Relaxed surfaces of Sc2NbAlB8 (P6/mmm)

Miller indices refer to the conventional cell with roughly a = 3.1 Å, c = 13.7 Å. A slab's termination, or an adsorbate's site, needn't be the most stable one. Unless it was free, the lattice is the bulk crystal's, which may come from another functional.

A (0001) slab (2 Al, 16 B, 2 Nb and 4 Sc atoms), relaxed in RPBE:
24
Lattice="3.0985 0 0 0 5.3667 0 0 0 28.706" pbc="T T F"
Al 0 0 7.73
B 1.549 0.922 9.123
B 0 1.795 9.088
B 0 3.572 9.088
B 1.549 4.445 9.123
Sc 1.549 2.683 10.828
Sc 0 0 10.878
B 0 1.793 12.646
B 0 3.573 12.646
B 1.549 0.898 12.655
B 1.549 4.468 12.655
Nb 0 0 14.35
Nb 1.549 2.683 14.356
B 1.549 0.89 16.06
B 0 1.785 16.051
B 0 3.582 16.051
B 1.549 4.477 16.06
Sc 1.549 2.683 17.828
Sc 0 0 17.878
B 1.549 0.889 19.618
B 0 1.761 19.583
B 0 3.605 19.583
B 1.549 4.478 19.618
Al 1.549 2.683 20.976

A (0001) slab with CO added as an adsorbate (4 Al, 32 B, 1 C, 4 Nb, 1 O and 8 Sc atoms), relaxed in RPBE with the first 38 atoms held:
50
Lattice="3.0985 5.3667 0 -3.0985 5.3667 0 0 0 28.706" pbc="T T F"
Al 0 0 6.48
Al 0 5.367 6.48
B 0 1.795 7.838
B 0 3.572 7.838
B 0 7.162 7.838
B 0 8.939 7.838
B -1.549 4.445 7.873
B 1.549 4.445 7.873
B -1.549 6.289 7.873
B 1.549 6.289 7.873
Sc 0 0 9.628
Sc -1.549 2.683 9.578
Sc 1.549 2.683 9.578
Sc 0 5.367 9.628
B 0 1.793 11.396
B 0 3.573 11.396
B -1.549 4.468 11.405
B 1.549 4.468 11.405
B -1.549 6.265 11.405
B 1.549 6.265 11.405
B 0 7.16 11.396
B 0 8.94 11.396
Nb 0 0 13.1
Nb -1.549 2.683 13.106
Nb 1.549 2.683 13.106
Nb 0 5.367 13.1
B 0 1.785 14.801
B 0 3.582 14.801
B -1.549 4.477 14.81
B 1.549 4.477 14.81
B -1.549 6.257 14.81
B 1.549 6.257 14.81
B 0 7.152 14.801
B 0 8.948 14.801
Sc 0 0 16.628
Sc -1.549 2.683 16.578
Sc 1.549 2.683 16.578
Sc 0 5.367 16.628
B 0 1.775 18.319
B 0 3.593 18.318
B -1.545 4.48 18.393
B 1.545 4.48 18.393
B -1.553 6.254 18.394
B 1.553 6.254 18.393
B 0 7.14 18.391
B 0 8.961 18.39
Al -1.488 2.685 19.732
Al 1.487 2.685 19.734
C -0.005 2.699 21.316
O -0.005 2.712 22.502

A (0001) slab with CO added as an adsorbate (4 Al, 32 B, 1 C, 4 Nb, 1 O and 8 Sc atoms), relaxed in RPBE with the first 38 atoms held:
50
Lattice="3.0985 5.3667 0 -3.0985 5.3667 0 0 0 28.706" pbc="T T F"
Al 0 0 6.48
Al 0 5.367 6.48
B 0 1.795 7.838
B 0 3.572 7.838
B 0 7.162 7.838
B 0 8.939 7.838
B -1.549 4.445 7.873
B 1.549 4.445 7.873
B -1.549 6.289 7.873
B 1.549 6.289 7.873
Sc 0 0 9.628
Sc -1.549 2.683 9.578
Sc 1.549 2.683 9.578
Sc 0 5.367 9.628
B 0 1.793 11.396
B 0 3.573 11.396
B -1.549 4.468 11.405
B 1.549 4.468 11.405
B -1.549 6.265 11.405
B 1.549 6.265 11.405
B 0 7.16 11.396
B 0 8.94 11.396
Nb 0 0 13.1
Nb -1.549 2.683 13.106
Nb 1.549 2.683 13.106
Nb 0 5.367 13.1
B 0 1.785 14.801
B 0 3.582 14.801
B -1.549 4.477 14.81
B 1.549 4.477 14.81
B -1.549 6.257 14.81
B 1.549 6.257 14.81
B 0 7.152 14.801
B 0 8.948 14.801
Sc 0 0 16.628
Sc -1.549 2.683 16.578
Sc 1.549 2.683 16.578
Sc 0 5.367 16.628
B -0.01 1.766 18.353
B -0.01 3.6 18.353
B -1.549 4.475 18.38
B 1.549 4.493 18.385
B -1.549 6.24 18.385
B 1.549 6.258 18.38
B 0.01 7.133 18.353
B 0.01 8.967 18.353
Al 1.549 2.684 19.615
Al -1.549 2.683 19.804
C -1.549 8.03 21.624
O -1.549 8.013 22.778
